Relaxed point defects in Be2MgSe3 (Cmc21)

Each is one defect in a periodic cell, named by the atoms that it adds and removes. Nearby atoms may have rearranged, and its site needn't be the most stable one. Unless it was free, the lattice is the bulk crystal's, which may come from another functional.

One interstitial Be atom (Be25Mg12Se36, charge +1, atomic moments summing to 0.4 μB), loosely relaxed in r2SCAN+rVV10:
73
Lattice="5.7486 -9.9564 0 5.7486 9.9564 0 0 0 12.3888" pbc="T T T"
Be 3.796 5.583 0.017
Be 7.757 5.564 0.009
Be 5.909 -8.794 1.691
Se 3.686 -0.975 2.213
Se 7.817 -0.987 2.166
Se 2.035 2.283 2.22
Se 9.567 2.257 2.218
Se 7.912 5.656 2.247
Se 3.645 5.721 2.251
Se 5.851 8.843 2.281
Se 5.776 -4.642 2.476
Se 5.75 2.038 2.482
Be 2.038 -2.181 3.039
Be 7.691 1.046 3.043
Mg 5.75 4.53 3.049
Be 3.854 -5.553 3.101
Be 7.721 -5.547 3.072
Mg 5.763 -2.166 3.069
Be 9.537 -2.067 3.074
Be 3.756 1.063 3.07
Mg 10.133 0.353 3.982
Se 7.9 -5.65 5.311
Se 3.655 -5.644 5.333
Se 2.151 -2.301 5.291
Se 9.432 -2.324 5.333
Se 3.63 1.003 5.307
Se 7.858 1.028 5.338
Se 5.788 -1.973 5.61
Se 5.775 4.681 5.603
Se 5.783 -8.648 5.816
Mg 5.789 -4.476 6.147
Be 7.764 -1.072 6.187
Be 3.8 -1.049 6.164
Mg 5.715 2.206 6.164
Be 2.045 2.279 6.196
Be 3.79 5.536 6.205
Be 7.757 5.587 6.163
Be 9.53 2.3 6.271
Mg 5.817 8.708 6.296
Se 3.636 -0.968 8.403
Se 7.925 -0.962 8.423
Se 2.203 2.368 8.446
Se 3.638 5.645 8.434
Se 7.919 5.669 8.411
Se 9.34 2.373 8.481
Se 5.775 -4.655 8.696
Se 5.766 2.006 8.708
Se 5.779 8.602 8.828
Mg 5.775 -8.773 8.987
Mg 5.774 -2.139 9.167
Mg 5.783 4.514 9.239
Be 3.794 -5.526 9.301
Be 7.754 -5.545 9.299
Be 2.059 -2.26 9.295
Be 9.502 -2.268 9.29
Be 3.81 1.081 9.283
Be 7.719 1.086 9.29
Se 3.645 -5.644 11.545
Se 7.911 -5.625 11.535
Se 2.228 -2.355 11.519
Se 9.315 -2.34 11.516
Se 3.647 0.997 11.517
Se 7.884 1 11.523
Se 5.754 -1.967 11.712
Se 5.795 -8.615 11.774
Se 5.777 4.693 11.792
Mg 5.776 8.715 12.054
Mg 5.778 -4.446 12.31
Be 7.686 -1.067 12.334
Mg 5.762 2.195 12.316
Be 9.52 2.249 12.311
Be 3.825 -1.056 12.364
Be 2.077 2.296 12.351

Se in place of one Mg atom (Be24Mg11Se37, charge +2), loosely relaxed in r2SCAN+rVV10:
72
Lattice="5.7486 -9.9564 0 5.7486 9.9564 0 0 0 12.3888" pbc="T T T"
Se 3.606 -1.004 2.243
Se 7.925 -0.977 2.24
Se 3.61 5.615 2.231
Se 7.869 5.619 2.23
Se 2.182 2.385 2.271
Se 9.278 2.436 2.255
Se 5.74 -4.617 2.484
Se 5.735 1.984 2.459
Se 5.778 8.432 2.491
Se 5.748 -8.797 3.028
Mg 5.77 -2.121 3.042
Be 2.05 -2.295 3.145
Be 9.467 -2.288 3.137
Be 3.829 0.998 3.144
Be 7.667 1.028 3.134
Mg 5.742 4.472 3.069
Be 3.803 -5.47 3.152
Be 7.67 -5.472 3.154
Se 3.636 0.99 5.349
Se 7.858 0.999 5.343
Se 3.623 -5.612 5.357
Se 7.867 -5.613 5.356
Se 2.16 -2.322 5.361
Se 9.34 -2.324 5.354
Se 5.758 -8.621 5.527
Se 5.752 -1.972 5.593
Se 5.749 4.66 5.609
Mg 5.746 -4.444 6.202
Be 3.798 -1.07 6.223
Be 7.705 -1.067 6.215
Mg 5.747 2.18 6.195
Be 2.075 2.3 6.168
Be 9.427 2.302 6.163
Be 3.787 5.577 6.213
Be 7.711 5.576 6.216
Mg 5.75 8.686 6.176
Se 3.62 -1 8.447
Se 7.888 -0.994 8.44
Se 2.098 2.303 8.404
Se 9.403 2.301 8.399
Se 3.612 5.635 8.442
Se 7.892 5.64 8.441
Se 5.75 -4.639 8.735
Se 5.747 1.99 8.732
Se 5.748 8.636 8.715
Mg 5.753 4.496 9.249
Mg 5.748 -8.801 9.328
Be 3.787 -5.574 9.269
Be 7.709 -5.576 9.271
Be 1.984 -2.259 9.289
Be 9.512 -2.26 9.287
Mg 5.755 -2.136 9.266
Be 3.765 1.055 9.277
Be 7.729 1.056 9.276
Se 3.613 -5.656 11.523
Se 7.873 -5.664 11.532
Se 2.154 -2.341 11.531
Se 9.336 -2.349 11.531
Se 3.58 0.986 11.536
Se 7.902 0.994 11.532
Se 5.752 -1.962 11.815
Se 5.746 4.651 11.799
Se 5.736 -8.657 11.891
Mg 5.744 -4.466 12.298
Mg 5.742 2.146 12.266
Be 1.952 2.242 12.342
Be 9.524 2.261 12.349
Mg 5.745 8.723 12.277
Be 3.774 -1.069 12.381
Be 7.727 -1.064 12.38
Be 3.774 5.551 12.365
Be 7.717 5.556 12.364

Se in place of one Mg atom (Be24Mg11Se37, charge -2), loosely relaxed in r2SCAN+rVV10:
72
Lattice="5.7486 -9.9564 0 5.7486 9.9564 0 0 0 12.3888" pbc="T T T"
Mg 5.755 -4.493 0.004
Mg 5.738 2.219 0.049
Be 9.583 2.232 0.002
Be 1.945 2.273 0.044
Be 7.759 5.585 0.012
Be 3.741 5.653 0.039
Mg 5.734 8.955 0.2
Se 3.643 -0.946 2.232
Se 7.585 -0.928 2.227
Se 9.408 2.211 2.243
Se 8.072 5.392 2.242
Se 3.413 5.726 2.235
Se 2.017 2.296 2.252
Se 6.105 7.533 2.393
Se 5.729 -4.68 2.556
Se 10.816 -0.206 2.603
Se 5.679 2.17 2.589
Be 7.691 -5.638 3.05
Mg 5.669 4.766 2.999
Be 3.91 -5.786 3.147
Be 2.311 -2.443 3.14
Mg 5.647 -2.202 3.127
Be 9.401 -1.933 3.058
Be 3.692 1.168 3.082
Be 7.634 1.152 3.065
Se 7.932 -5.613 5.336
Se 9.362 -2.258 5.317
Se 7.89 1.038 5.34
Se 3.634 -5.653 5.382
Se 2.233 -2.311 5.367
Se 3.611 1.019 5.358
Se 5.768 4.729 5.594
Se 5.782 -1.978 5.67
Se 5.783 -8.546 5.8
Mg 5.789 8.875 5.989
Mg 5.787 -4.509 6.138
Mg 5.75 2.211 6.099
Be 3.819 -1.022 6.237
Be 7.758 -1.009 6.206
Be 1.99 2.301 6.244
Be 3.791 5.639 6.184
Be 7.754 5.594 6.214
Be 9.557 2.262 6.251
Se 3.628 -0.949 8.473
Se 7.904 -0.943 8.46
Se 2.24 2.405 8.478
Se 9.305 2.371 8.483
Se 3.626 5.707 8.453
Se 7.899 5.678 8.467
Se 5.773 8.61 8.611
Se 5.761 -4.649 8.691
Se 5.757 2.034 8.683
Mg 5.781 -8.762 8.95
Mg 5.765 -2.146 9.205
Be 3.781 -5.547 9.314
Be 7.749 -5.522 9.323
Be 1.964 -2.21 9.321
Be 9.567 -2.183 9.32
Be 3.816 1.116 9.34
Be 7.696 1.113 9.329
Mg 5.749 4.528 9.278
Se 3.63 -5.632 11.535
Se 7.895 -5.594 11.545
Se 5.772 -8.58 11.605
Se 2.088 -2.27 11.561
Se 9.394 -2.227 11.572
Se 3.643 1.029 11.57
Se 7.843 1.04 11.559
Se 5.728 -2.013 11.753
Se 5.741 4.708 11.833
Be 3.777 -1.058 12.374
Be 7.659 -1.038 12.38

Se in place of one Mg atom (Be24Mg11Se37, charge -4), loosely relaxed in r2SCAN+rVV10:
72
Lattice="5.7486 -9.9564 0 5.7486 9.9564 0 0 0 12.3888" pbc="T T T"
Be 3.764 -1.029 0.005
Be 3.746 5.552 0.047
Be 7.761 5.652 0.027
Mg 5.783 -4.505 0.083
Mg 5.916 2.189 0.317
Mg 5.659 9.054 0.502
Se 8.855 2.51 1.948
Se 7.849 -1.01 2.208
Se 1.842 2.185 2.179
Se 3.311 5.441 2.166
Se 8.143 5.571 2.239
Se 3.582 -0.965 2.254
Se 5.742 7.315 2.296
Se 5.728 -4.694 2.624
Se 5.481 2.143 2.78
Mg 5.661 4.752 2.84
Be 7.629 -5.798 3.014
Be 3.839 -5.723 3.056
Be 2.038 -2.374 3.057
Mg 5.741 -2.13 3.057
Be 3.542 1.178 3.058
Be 9.808 -1.645 3.212
Be 8.856 0.775 3.217
Se 10.912 0.243 3.264
Se 7.925 -5.66 5.341
Se 3.587 -5.635 5.347
Se 2.125 -2.29 5.324
Se 8.024 0.994 5.345
Se 9.332 -2.329 5.351
Se 3.481 0.978 5.367
Se 5.762 4.72 5.513
Se 5.747 -1.934 5.625
Mg 5.753 2.151 5.606
Mg 5.702 9.042 5.687
Mg 5.771 -4.49 6.042
Be 3.74 -1.044 6.224
Be 7.779 -1.041 6.225
Be 3.808 5.581 6.164
Be 7.689 5.614 6.174
Se 5.772 -8.418 6.252
Be 9.497 2.337 6.345
Be 2.036 2.337 6.362
Se 3.664 5.667 8.448
Se 7.858 5.698 8.448
Se 3.626 -0.981 8.488
Se 7.893 -0.994 8.468
Se 5.762 1.979 8.458
Se 5.756 8.604 8.529
Se 5.766 -4.645 8.617
Se 2.294 2.39 8.583
Se 9.242 2.416 8.557
Mg 5.758 -8.772 8.937
Be 3.762 -5.485 9.293
Be 7.759 -5.521 9.307
Be 1.9 -2.184 9.328
Mg 5.759 -2.172 9.257
Be 9.615 -2.206 9.311
Be 3.909 1.111 9.344
Be 7.628 1.094 9.267
Mg 5.769 4.412 9.26
Se 7.861 -5.614 11.507
Se 3.657 -5.546 11.498
Se 7.826 0.993 11.477
Se 5.746 -8.625 11.619
Se 9.463 -2.275 11.558
Se 2.032 -2.194 11.581
Se 3.764 1.07 11.595
Se 5.751 -2.026 11.815
Se 5.794 4.626 11.833
Be 9.543 2.278 12.289
Be 7.762 -1.081 12.368
Be 1.961 2.246 12.386

Se in place of one Mg atom (Be24Mg11Se37, charge +1, atomic moments summing to 0.7 μB), loosely relaxed in r2SCAN+rVV10:
72
Lattice="5.7486 -9.9564 0 5.7486 9.9564 0 0 0 12.3888" pbc="T T T"
Be 1.966 2.253 -0.001
Se 3.632 -1.004 2.237
Se 7.96 -0.956 2.239
Se 2.192 2.363 2.229
Se 9.245 2.476 2.226
Se 3.599 5.609 2.226
Se 7.873 5.629 2.23
Se 5.749 -4.612 2.497
Se 5.716 1.985 2.481
Se 5.814 8.397 2.483
Mg 5.801 -2.109 3.03
Mg 5.738 4.476 3.049
Be 7.685 -5.562 3.105
Be 3.802 -5.485 3.13
Be 2.074 -2.293 3.129
Be 9.504 -2.308 3.109
Be 3.766 1.042 3.104
Be 7.678 1.087 3.1
Se 5.388 -9.047 3.235
Se 7.88 -5.627 5.337
Se 9.357 -2.32 5.339
Se 3.623 0.988 5.339
Se 7.876 1.009 5.331
Se 3.628 -5.634 5.352
Se 2.165 -2.328 5.354
Se 5.766 -1.965 5.588
Se 5.755 4.661 5.598
Se 5.754 -8.638 5.662
Mg 5.757 -4.453 6.158
Be 3.801 -1.066 6.208
Be 7.722 -1.056 6.199
Mg 5.746 2.169 6.156
Be 2.059 2.289 6.171
Be 9.455 2.28 6.205
Be 3.785 5.575 6.195
Be 7.727 5.567 6.205
Mg 5.759 8.692 6.201
Se 3.626 -0.995 8.44
Se 7.894 -0.989 8.435
Se 2.11 2.312 8.412
Se 9.381 2.322 8.436
Se 3.613 5.64 8.432
Se 7.884 5.643 8.438
Se 5.755 -4.637 8.701
Se 5.744 1.991 8.702
Se 5.756 8.634 8.736
Mg 5.748 4.489 9.245
Mg 5.744 -8.787 9.321
Be 3.787 -5.555 9.274
Be 7.712 -5.57 9.277
Be 1.99 -2.257 9.292
Be 9.52 -2.256 9.291
Mg 5.762 -2.14 9.256
Be 3.771 1.062 9.282
Be 7.718 1.066 9.283
Se 3.618 -5.632 11.517
Se 7.881 -5.649 11.525
Se 2.153 -2.329 11.532
Se 9.359 -2.328 11.534
Se 3.592 0.99 11.529
Se 7.891 1.007 11.53
Se 5.766 -1.968 11.808
Se 5.751 4.652 11.795
Se 5.735 -8.632 11.869
Mg 5.754 -4.472 12.326
Mg 5.736 2.151 12.308
Mg 5.76 8.77 12.297
Be 3.786 -1.065 12.38
Be 7.739 -1.053 12.384
Be 9.523 2.278 12.358
Be 3.776 5.565 12.368
Be 7.721 5.568 12.369

Se in place of one Mg atom (Be24Mg11Se37, charge -1, atomic moments summing to 0.6 μB), loosely relaxed in r2SCAN+rVV10:
72
Lattice="5.7486 -9.9564 0 5.7486 9.9564 0 0 0 12.3888" pbc="T T T"
Be 3.756 -1.059 0.013
Be 7.744 -1.053 0.007
Be 3.786 5.613 0.02
Be 7.697 5.639 0.014
Mg 5.699 9.088 0.099
Se 2.023 2.252 2.218
Se 9.301 2.435 2.157
Se 3.611 -1.036 2.269
Se 7.946 -1.009 2.256
Se 3.545 5.503 2.259
Se 7.912 5.524 2.267
Se 5.84 7.968 2.444
Se 5.748 -4.622 2.532
Se 11.029 0.468 2.482
Se 5.708 1.936 2.529
Be 7.644 -5.68 3.102
Be 3.838 -5.589 3.136
Be 9.498 -2.415 3.126
Mg 5.786 -2.121 3.063
Be 3.679 1.046 3.102
Be 7.744 1.085 3.085
Mg 5.732 4.442 3.069
Be 2.097 -2.395 3.175
Se 9.375 -2.329 5.35
Se 7.92 1.014 5.333
Se 3.634 -5.632 5.369
Se 7.894 -5.643 5.352
Se 2.177 -2.326 5.386
Se 3.604 0.993 5.36
Se 5.776 -1.962 5.623
Se 5.765 4.653 5.628
Se 5.777 -8.59 5.875
Mg 5.761 2.137 6.147
Mg 5.77 8.827 6.104
Mg 5.774 -4.475 6.153
Be 3.801 -1.049 6.234
Be 7.751 -1.044 6.2
Be 9.55 2.274 6.241
Be 3.785 5.575 6.215
Be 7.741 5.577 6.229
Be 1.994 2.275 6.26
Se 3.631 -0.973 8.478
Se 7.908 -0.964 8.452
Se 2.262 2.406 8.479
Se 9.27 2.408 8.465
Se 3.633 5.685 8.464
Se 7.878 5.689 8.469
Se 5.763 -4.632 8.705
Se 5.759 1.992 8.713
Se 5.76 8.622 8.675
Mg 5.764 -8.722 8.825
Be 3.766 -5.511 9.307
Be 7.75 -5.526 9.326
Be 1.954 -2.207 9.332
Be 9.562 -2.208 9.321
Mg 5.773 -2.135 9.26
Be 3.807 1.087 9.341
Be 7.713 1.091 9.321
Mg 5.755 4.495 9.264
Se 5.745 -8.472 11.491
Se 3.594 -5.542 11.529
Se 7.899 -5.583 11.554
Se 9.421 -2.261 11.573
Se 2.052 -2.233 11.58
Se 3.615 1.015 11.57
Se 7.879 1.026 11.553
Se 5.752 -1.965 11.816
Se 5.747 4.673 11.82
Be 9.56 2.329 12.298
Mg 5.753 -4.465 12.363
Mg 5.745 2.173 12.377
Be 1.916 2.276 12.357

Se in place of one Mg atom (Be24Mg11Se37, charge -3, atomic moments summing to 0.6 μB), loosely relaxed in r2SCAN+rVV10:
72
Lattice="5.7486 -9.9564 0 5.7486 9.9564 0 0 0 12.3888" pbc="T T T"
Mg 5.755 -4.468 0.039
Be 7.772 -1.068 0.005
Be 3.776 -1.026 0.008
Be 1.963 2.278 0.007
Be 3.802 5.562 0.003
Be 7.72 5.618 0.015
Mg 5.827 2.15 0.235
Se 9.007 2.502 2.054
Se 5.731 8.032 2.143
Se 3.549 -0.964 2.237
Se 7.999 -1.02 2.233
Se 1.897 2.316 2.175
Se 3.556 5.488 2.223
Se 7.943 5.63 2.249
Se 5.741 -4.549 2.578
Se 5.547 1.955 2.717
Be 7.657 -5.672 3.037
Be 3.803 -5.612 3.05
Be 9.523 -2.427 3.031
Be 1.945 -2.295 3.044
Mg 5.764 -1.992 3.04
Be 3.525 1.181 3.044
Mg 5.766 4.454 3.001
Be 9.057 0.732 3.311
Se 11.119 0.345 3.682
Se 3.586 -5.609 5.334
Se 7.883 -5.638 5.331
Se 9.346 -2.409 5.314
Se 2.063 -2.293 5.312
Se 3.448 0.995 5.348
Se 8.038 0.984 5.36
Se 5.731 -1.922 5.606
Se 5.751 4.641 5.586
Mg 5.748 2.064 5.754
Mg 5.658 9.037 5.884
Mg 5.745 -4.465 6.082
Be 7.778 -1.066 6.185
Be 3.707 -1.039 6.182
Be 3.777 5.543 6.182
Be 7.692 5.61 6.159
Se 5.742 -8.343 6.388
Be 2.018 2.36 6.357
Be 9.459 2.369 6.372
Se 3.616 -0.979 8.445
Se 7.896 -1 8.436
Se 3.664 5.65 8.439
Se 7.851 5.691 8.423
Se 5.752 1.935 8.504
Se 2.307 2.411 8.584
Se 9.191 2.429 8.588
Se 5.74 8.636 8.607
Se 5.755 -4.641 8.66
Mg 5.743 -8.695 8.993
Mg 5.752 -2.151 9.25
Mg 5.771 4.393 9.217
Be 3.738 -5.483 9.32
Be 7.762 -5.51 9.327
Be 1.931 -2.209 9.253
Be 9.569 -2.239 9.254
Be 3.878 1.093 9.337
Be 7.629 1.071 9.304
Se 3.632 -5.563 11.535
Se 7.869 -5.588 11.543
Se 2.149 -2.284 11.488
Se 9.374 -2.338 11.486
Se 7.841 0.993 11.524
Se 5.745 -8.57 11.628
Se 3.703 1.048 11.577
Se 5.764 -1.98 11.819
Se 5.779 4.613 11.795
Mg 5.749 8.879 12.198
Be 9.536 2.283 12.353

Se in place of one Be atom (Be23Mg12Se37, charge +4), loosely relaxed in r2SCAN+rVV10:
72
Lattice="5.7486 -9.9564 0 5.7486 9.9564 0 0 0 12.3888" pbc="T T T"
Se 1.886 2.244 0.015
Be 7.8 5.537 0.039
Be 3.686 -1.149 0.135
Be 7.602 -1.078 0.068
Be 9.52 2.348 0.115
Be 4.099 5.445 0.242
Se 7.875 -1.041 2.241
Se 3.606 -1.045 2.307
Se 9.372 2.323 2.286
Se 3.727 5.58 2.344
Se 7.912 5.628 2.254
Se 2.089 2.251 2.445
Se 5.733 8.582 2.444
Se 5.768 -4.636 2.46
Se 5.76 1.946 2.45
Be 3.799 -5.558 3.122
Be 7.703 -5.478 3.087
Be 1.937 -2.293 3.128
Be 9.54 -2.264 3.102
Mg 5.76 -2.168 3.142
Be 3.891 0.975 3.134
Be 7.71 1.034 3.096
Mg 5.583 -8.932 3.233
Mg 5.868 4.403 3.158
Se 3.628 -5.653 5.333
Se 7.869 -5.68 5.308
Se 2.089 -2.338 5.348
Se 9.355 -2.338 5.311
Se 7.887 0.978 5.319
Se 3.615 1.008 5.355
Se 5.711 -1.986 5.663
Se 5.783 4.588 5.673
Se 5.758 -8.683 5.762
Mg 5.737 -4.493 6.138
Be 7.712 -1.075 6.147
Be 3.812 5.548 6.084
Be 3.716 -1.07 6.17
Mg 5.781 2.098 6.223
Be 1.987 2.256 6.225
Be 9.497 2.26 6.185
Be 7.748 5.562 6.198
Mg 5.72 8.693 6.259
Se 3.669 5.656 8.313
Se 7.881 -0.975 8.379
Se 3.508 -0.933 8.418
Se 9.307 2.374 8.421
Se 7.928 5.681 8.437
Se 2.163 2.438 8.54
Se 5.742 -4.612 8.701
Se 5.762 1.96 8.821
Mg 5.726 -8.759 8.936
Se 5.699 8.61 8.867
Mg 5.686 -2.087 9.047
Be 9.457 -2.281 9.122
Mg 5.795 4.503 9.138
Be 7.745 -5.389 9.159
Be 3.76 1.092 9.211
Be 3.782 -5.548 9.283
Be 1.969 -2.263 9.306
Be 7.768 1.04 9.256
Se 8.999 -2.587 11.396
Se 3.684 -5.648 11.536
Se 8.023 -4.864 11.456
Se 2.149 -2.364 11.546
Se 8.144 0.881 11.498
Se 3.691 0.907 11.579
Se 5.554 -8.797 11.728
Se 5.647 -1.729 11.655
Se 5.869 4.63 11.736
Mg 5.984 2.16 12.326
Mg 5.705 8.524 12.314
Mg 5.592 -4.195 12.364

Se in place of one Be atom (Be23Mg12Se37, charge +2), loosely relaxed in r2SCAN+rVV10:
72
Lattice="5.7486 -9.9564 0 5.7486 9.9564 0 0 0 12.3888" pbc="T T T"
Mg 5.623 -4.404 0.003
Be 7.728 -1.072 0.027
Mg 5.867 2.222 0.007
Be 9.432 2.308 0.039
Be 3.843 5.622 0.047
Be 7.711 5.572 0.01
Be 3.806 -1.179 0.056
Se 7.891 -0.995 2.245
Se 9.351 2.329 2.248
Se 7.887 5.645 2.241
Se 3.624 -1.008 2.258
Se 3.624 5.622 2.257
Se 5.74 -4.647 2.52
Se 5.737 1.995 2.526
Se 5.749 8.603 2.514
Se 2.081 2.284 2.558
Be 3.762 -5.565 3.112
Be 1.976 -2.266 3.114
Be 9.518 -2.262 3.105
Mg 5.77 -2.147 3.085
Be 7.71 1.057 3.105
Mg 5.769 4.498 3.097
Mg 5.602 -8.878 3.188
Be 7.702 -5.489 3.151
Be 3.848 1.007 3.163
Se 3.605 -5.656 5.335
Se 2.15 -2.335 5.337
Se 9.358 -2.334 5.333
Se 7.897 0.983 5.332
Se 7.885 -5.644 5.369
Se 3.628 0.984 5.382
Se 5.761 -1.985 5.621
Se 5.76 4.657 5.63
Se 5.754 -8.647 5.713
Mg 5.727 -4.484 6.127
Mg 5.781 2.158 6.136
Be 3.786 -1.09 6.187
Be 7.734 -1.071 6.191
Be 1.993 2.252 6.22
Be 9.503 2.259 6.201
Be 3.794 5.58 6.185
Be 7.735 5.57 6.198
Mg 5.757 8.727 6.161
Se 3.616 -1.005 8.423
Se 7.91 -0.984 8.429
Se 9.329 2.344 8.434
Se 3.628 5.66 8.42
Se 7.905 5.656 8.437
Se 2.172 2.345 8.481
Se 5.729 -4.656 8.678
Se 5.774 1.992 8.694
Se 5.761 8.585 8.715
Mg 5.734 -8.813 8.988
Be 7.71 -5.516 9.183
Mg 5.769 -2.155 9.182
Be 3.831 1.055 9.167
Mg 5.765 4.499 9.203
Be 3.767 -5.568 9.28
Be 1.988 -2.26 9.288
Be 9.526 -2.248 9.276
Be 7.727 1.058 9.27
Se 3.589 -5.644 11.529
Se 7.841 -5.349 11.453
Se 2.158 -2.332 11.535
Se 9.342 -2.325 11.527
Se 3.843 0.846 11.455
Se 7.908 0.973 11.523
Se 5.518 -8.763 11.656
Se 5.771 -1.958 11.757
Se 5.74 4.671 11.774
Se 1.954 2.211 12.38
Mg 5.754 8.658 12.374

Mg in place of one Se atom (Be24Mg13Se35, charge +2), relaxed in r2SCAN+rVV10:
72
Lattice="5.7486 -9.9564 0 5.7486 9.9564 0 0 0 12.3888" pbc="T T T"
Be 3.745 -1.1 0.043
Be 7.707 -1.097 0.032
Be 9.493 2.269 0.03
Be 3.804 5.572 0.014
Be 7.701 5.567 0.03
Mg 2.923 2.764 1.567
Se 3.579 -1.01 2.287
Se 7.869 -1.013 2.263
Se 9.419 2.292 2.264
Se 3.598 5.557 2.278
Se 7.874 5.641 2.264
Se 5.714 -4.682 2.503
Se 5.649 1.994 2.478
Se 5.754 8.695 2.546
Mg 6.047 -8.611 2.975
Be 3.738 -5.599 3.125
Be 1.927 -2.266 3.148
Mg 5.741 -2.173 3.102
Be 9.542 -2.18 3.149
Be 7.791 1.033 3.116
Mg 5.79 4.491 3.145
Be 7.61 -5.387 3.296
Be 3.916 0.875 3.301
Se 7.868 0.993 5.337
Se 3.589 -5.645 5.353
Se 7.857 -5.638 5.432
Se 2.124 -2.328 5.374
Se 9.348 -2.335 5.357
Se 3.614 0.993 5.434
Se 5.753 -8.616 5.56
Se 5.733 -1.991 5.643
Se 5.741 4.642 5.669
Mg 5.737 8.795 6.139
Mg 5.695 -4.479 6.214
Be 3.763 -1.092 6.248
Be 7.71 -1.073 6.205
Be 1.917 2.233 6.225
Mg 5.771 2.151 6.213
Be 9.521 2.255 6.172
Be 3.782 5.579 6.231
Be 7.718 5.574 6.229
Se 7.889 -0.998 8.446
Se 9.335 2.323 8.42
Se 3.604 -0.996 8.489
Se 2.107 2.307 8.501
Se 3.604 5.625 8.466
Se 7.903 5.65 8.464
Se 5.731 8.577 8.702
Se 5.733 -4.651 8.765
Se 5.753 1.993 8.763
Mg 5.662 -8.859 9.168
Mg 5.762 4.507 9.239
Be 3.757 -5.59 9.306
Be 7.7 -5.554 9.254
Be 1.96 -2.258 9.314
Be 9.507 -2.27 9.302
Mg 5.753 -2.139 9.263
Be 7.73 1.046 9.296
Be 3.806 1.064 9.272
Se 3.561 -5.667 11.547
Se 7.935 0.943 11.542
Be 1.81 2.168 11.506
Se 7.832 -5.644 11.586
Se 9.325 -2.365 11.557
Se 2.123 -2.332 11.561
Se 3.626 1.012 11.607
Se 5.681 -8.701 11.776
Se 5.718 -1.962 11.826
Se 5.731 4.644 11.809
Mg 5.652 -4.458 12.335
Mg 5.868 2.151 12.266
Mg 5.725 8.707 12.383

Mg in place of one Se atom (Be24Mg13Se35, charge +4), relaxed in r2SCAN+rVV10:
72
Lattice="5.7486 -9.9564 0 5.7486 9.9564 0 0 0 12.3888" pbc="T T T"
Mg 5.747 -4.49 0.022
Mg 5.743 2.124 0.008
Mg 5.742 8.593 0.056
Se 3.562 -0.981 2.195
Se 7.939 -0.973 2.194
Se 2.17 2.354 2.213
Se 9.332 2.351 2.214
Se 3.598 5.619 2.235
Se 7.908 5.623 2.234
Mg 5.751 -8.858 2.288
Se 5.751 -4.597 2.603
Se 5.746 1.958 2.575
Se 5.746 8.575 2.663
Mg 5.751 -2.039 2.898
Be 3.801 -5.576 3.024
Be 7.698 -5.577 3.026
Be 3.755 1.052 3.031
Be 7.738 1.056 3.032
Mg 5.753 4.487 2.99
Be 2.016 -2.297 3.074
Be 9.476 -2.297 3.073
Se 9.221 -2.451 5.313
Se 2.262 -2.445 5.314
Se 3.458 0.916 5.28
Se 8.025 0.927 5.282
Se 3.756 -5.707 5.359
Se 7.749 -5.706 5.359
Se 5.748 -1.686 5.472
Se 5.751 4.598 5.575
Mg 5.757 -4.066 5.925
Mg 5.741 2.022 5.939
Mg 5.741 8.186 6.097
Be 3.75 -1.074 6.243
Be 7.744 -1.073 6.241
Be 3.766 5.505 6.24
Be 7.736 5.504 6.24
Be 2.564 2.44 6.35
Be 8.931 2.442 6.356
Mg 5.747 -6.645 7.109
Se 3.588 -1.043 8.441
Se 7.91 -1.04 8.439
Se 2.045 2.29 8.447
Se 3.632 5.57 8.449
Se 7.875 5.572 8.448
Se 9.454 2.286 8.45
Se 5.752 -4.585 8.582
Se 5.746 1.931 8.555
Se 5.745 8.533 8.594
Be 3.788 -5.518 9.329
Be 7.714 -5.519 9.328
Be 1.957 -2.319 9.292
Be 9.534 -2.318 9.293
Mg 5.749 -2.082 9.303
Be 3.873 0.958 9.308
Be 7.614 0.956 9.309
Mg 5.752 4.394 9.29
Mg 5.751 -9.039 9.408
Se 3.649 -5.655 11.522
Se 7.842 -5.652 11.522
Se 2.131 -2.361 11.511
Se 9.354 -2.366 11.511
Se 3.625 0.98 11.5
Se 7.861 0.985 11.501
Se 5.747 -2.014 11.829
Se 5.749 4.604 11.821
Se 5.747 -8.736 11.907
Be 2.012 2.252 12.348
Be 9.483 2.252 12.349
Be 3.757 -1.086 12.351
Be 7.736 -1.084 12.351
Be 3.771 5.535 12.37
Be 7.726 5.536 12.37

Mg in place of one Se atom (Be24Mg13Se35, charge -2), loosely relaxed in r2SCAN+rVV10:
72
Lattice="5.7486 -9.9564 0 5.7486 9.9564 0 0 0 12.3888" pbc="T T T"
Be 7.711 -1.07 0.015
Be 3.68 5.51 0.006
Be 7.632 5.53 0.04
Mg 5.708 -4.549 0.06
Mg 5.714 8.795 0.066
Mg 5.472 2.072 0.233
Mg 2.878 2.883 1.874
Se 3.548 -0.855 2.234
Se 9.58 2.328 2.226
Se 7.984 -1.057 2.258
Se 3.448 5.562 2.273
Se 7.724 5.614 2.281
Se 5.579 -4.45 2.605
Se 5.751 8.75 2.594
Mg 6.335 -8.093 2.722
Se 6.229 1.839 2.653
Mg 5.698 -1.954 3.039
Mg 5.55 4.256 3.014
Be 3.685 -5.555 3.073
Be 9.598 -2.293 3.097
Be 1.927 -2.221 3.075
Be 4.155 1.23 3.147
Be 8.137 0.955 3.163
Be 7.373 -5.574 3.361
Se 3.573 -5.667 5.341
Se 2.179 -2.346 5.327
Se 3.664 1.01 5.339
Se 9.394 -2.357 5.359
Se 8.038 0.934 5.402
Se 5.824 -8.577 5.512
Se 7.83 -5.562 5.503
Se 5.789 -1.939 5.61
Se 5.721 4.629 5.587
Mg 5.787 8.842 6.002
Mg 5.842 2.113 6.071
Mg 5.667 -4.432 6.153
Be 3.804 -1.055 6.188
Be 7.787 -1.097 6.245
Be 9.622 2.242 6.21
Be 1.995 2.276 6.182
Be 7.688 5.545 6.19
Be 3.785 5.575 6.257
Se 3.607 -1.064 8.421
Se 2.148 2.313 8.421
Se 9.339 2.322 8.445
Se 7.892 -1.023 8.495
Se 3.625 5.617 8.493
Se 7.841 5.606 8.454
Se 5.745 1.936 8.641
Se 5.744 8.567 8.595
Se 5.705 -4.65 8.709
Mg 5.738 -8.846 9.071
Be 3.775 1.005 9.241
Be 3.748 -5.584 9.32
Be 7.685 -5.579 9.292
Be 1.933 -2.281 9.294
Be 9.55 -2.275 9.322
Mg 5.742 -2.168 9.311
Be 7.691 1.055 9.335
Mg 5.727 4.4 9.297
Se 3.501 0.92 11.424
Se 7.777 -5.724 11.524
Se 5.534 -8.748 11.58
Se 3.553 -5.657 11.563
Se 2.064 -2.36 11.554
Se 9.347 -2.352 11.558
Se 7.703 1.017 11.589
Se 5.667 4.558 11.848
Se 5.721 -2.036 11.858
Be 1.696 2.029 12.329
Be 3.722 -1.064 12.385
Be 9.441 2.206 12.376
